Relaxed surfaces of Mg2Ni3P (R-3m)

Miller indices refer to the conventional cell with roughly a = 4.9 Å, c = 10.9 Å. A slab's termination, or an adsorbate's site, needn't be the most stable one. Unless it was free, the lattice is the bulk crystal's, which may come from another functional.

A (0001) slab with C added as an adsorbate (1 C, 8 Mg, 12 Ni and 4 P atoms), relaxed in RPBE with the first 13 atoms held:
25
Lattice="5.0388 0 0 0 8.7275 0 0 0 21.618" pbc="T T F"
P 0 8.681 6.06
Mg 2.519 1.372 6.359
Mg 0 5.865 6.401
Ni 0 1.486 7.696
Ni 1.284 3.659 7.791
Ni 3.755 3.659 7.791
Ni 2.519 5.787 7.841
Ni 1.28 7.955 7.768
Ni 3.759 7.955 7.768
Mg 2.519 1.467 9.135
Mg 0 5.802 9.11
P 0 2.866 9.521
P 2.519 7.316 9.597
Mg 2.519 4.376 10.025
Mg 0 8.712 9.992
Ni 1.238 2.208 11.361
Ni 3.801 2.208 11.361
Ni 0 4.345 11.408
Ni 2.519 8.699 11.423
Ni 1.266 6.528 11.474
Ni 3.773 6.528 11.474
C 0 5.763 12.559
Mg 0 0.084 12.803
Mg 2.519 4.319 12.807
P 2.519 1.503 13.084

A (0001) slab with C added as an adsorbate (1 C, 8 Mg, 12 Ni and 4 P atoms), relaxed in RPBE with the first 13 atoms held:
25
Lattice="5.0388 0 0 0 8.7275 0 0 0 21.618" pbc="T T F"
P 0 8.681 6.06
Mg 2.519 1.372 6.359
Mg 0 5.865 6.401
Ni 0 1.486 7.696
Ni 1.284 3.659 7.791
Ni 3.755 3.659 7.791
Ni 2.519 5.787 7.841
Ni 1.28 7.955 7.768
Ni 3.759 7.955 7.768
Mg 2.519 1.467 9.135
Mg 0 5.802 9.11
P 0 2.866 9.521
P 2.519 7.316 9.597
Mg 4.991 0.057 9.959
Mg 2.579 4.27 10.049
Ni 1.311 2.176 11.345
Ni 3.878 2.173 11.313
Ni 0.953 6.802 11.381
Ni 2.52 8.7 11.356
Ni 0.275 4.413 11.469
Ni 3.414 6.263 11.491
C 1.799 5.353 11.99
Mg 0.034 0.224 12.803
Mg 3.067 3.924 12.998
P 2.616 1.402 13.105

A (0001) slab with CH3 added as an adsorbate (1 C, 3 H, 8 Mg, 12 Ni and 4 P atoms), relaxed in RPBE with the first 13 atoms held:
28
Lattice="5.0388 0 0 0 8.7275 0 0 0 21.618" pbc="T T F"
P 0 8.681 6.06
Mg 2.519 1.372 6.359
Mg 0 5.865 6.401
Ni 0 1.486 7.696
Ni 1.284 3.659 7.791
Ni 3.755 3.659 7.791
Ni 2.519 5.787 7.841
Ni 1.28 7.955 7.768
Ni 3.759 7.955 7.768
Mg 2.519 1.467 9.135
Mg 0 5.802 9.11
P 0 2.866 9.521
P 2.519 7.316 9.597
Mg 0 -0.001 9.99
Mg 2.519 4.384 10.115
Ni 0 4.408 11.244
Ni 1.227 6.544 11.293
Ni 3.812 6.543 11.293
Ni 1.239 2.248 11.366
Ni 3.8 2.248 11.366
Ni 2.52 8.69 11.41
Mg 0 0.082 12.79
P 2.519 1.459 13.028
Mg 2.516 4.387 13.073
C 2.506 5.175 15.061
H 2.555 6.274 15.066
H 3.37 4.785 15.621
H 1.585 4.866 15.579

A (0001) slab with CH3 added as an adsorbate (1 C, 3 H, 8 Mg, 12 Ni and 4 P atoms), relaxed in RPBE with the first 13 atoms held:
28
Lattice="5.0388 0 0 0 8.7275 0 0 0 21.618" pbc="T T F"
P 0 8.681 6.06
Mg 2.519 1.372 6.359
Mg 0 5.865 6.401
Ni 0 1.486 7.696
Ni 1.284 3.659 7.791
Ni 3.755 3.659 7.791
Ni 2.519 5.787 7.841
Ni 1.28 7.955 7.768
Ni 3.759 7.955 7.768
Mg 2.519 1.467 9.135
Mg 0 5.802 9.11
P 0 2.866 9.521
P 2.519 7.316 9.597
Mg 2.519 4.4 10
Mg 5.009 8.692 10.002
Ni 0.016 4.403 11.233
Ni 1.252 2.27 11.336
Ni 3.79 2.256 11.325
Ni 1.19 6.546 11.27
Ni 2.464 8.714 11.408
Ni 3.689 6.456 11.616
Mg 2.493 4.298 12.715
Mg 5.037 0.336 12.775
P 2.531 1.522 13.066
C 3.579 6.148 13.72
H 4.61 6.403 14.013
H 2.888 6.897 14.133
H 3.419 5.234 14.356

A (0001) slab (8 Mg, 12 Ni and 4 P atoms), relaxed in RPBE with the first 13 atoms held:
24
Lattice="5.0388 0 0 0 8.7275 0 0 0 21.618" pbc="T T F"
P 0 8.681 6.06
Mg 2.519 1.372 6.359
Mg 0 5.865 6.401
Ni 0 1.486 7.696
Ni 1.284 3.659 7.791
Ni 3.755 3.659 7.791
Ni 2.519 5.787 7.841
Ni 1.28 7.955 7.768
Ni 3.759 7.955 7.768
Mg 2.519 1.467 9.135
Mg 0 5.802 9.11
P 0 2.866 9.521
P 2.519 7.316 9.597
Mg 2.519 4.38 10.009
Mg 0 8.714 9.983
Ni 0 4.395 11.277
Ni 1.235 6.524 11.327
Ni 3.803 6.524 11.327
Ni 1.239 2.225 11.351
Ni 3.799 2.225 11.351
Ni 2.519 8.698 11.422
Mg 2.519 4.321 12.72
Mg 0 0.076 12.757
P 2.519 1.502 13.059
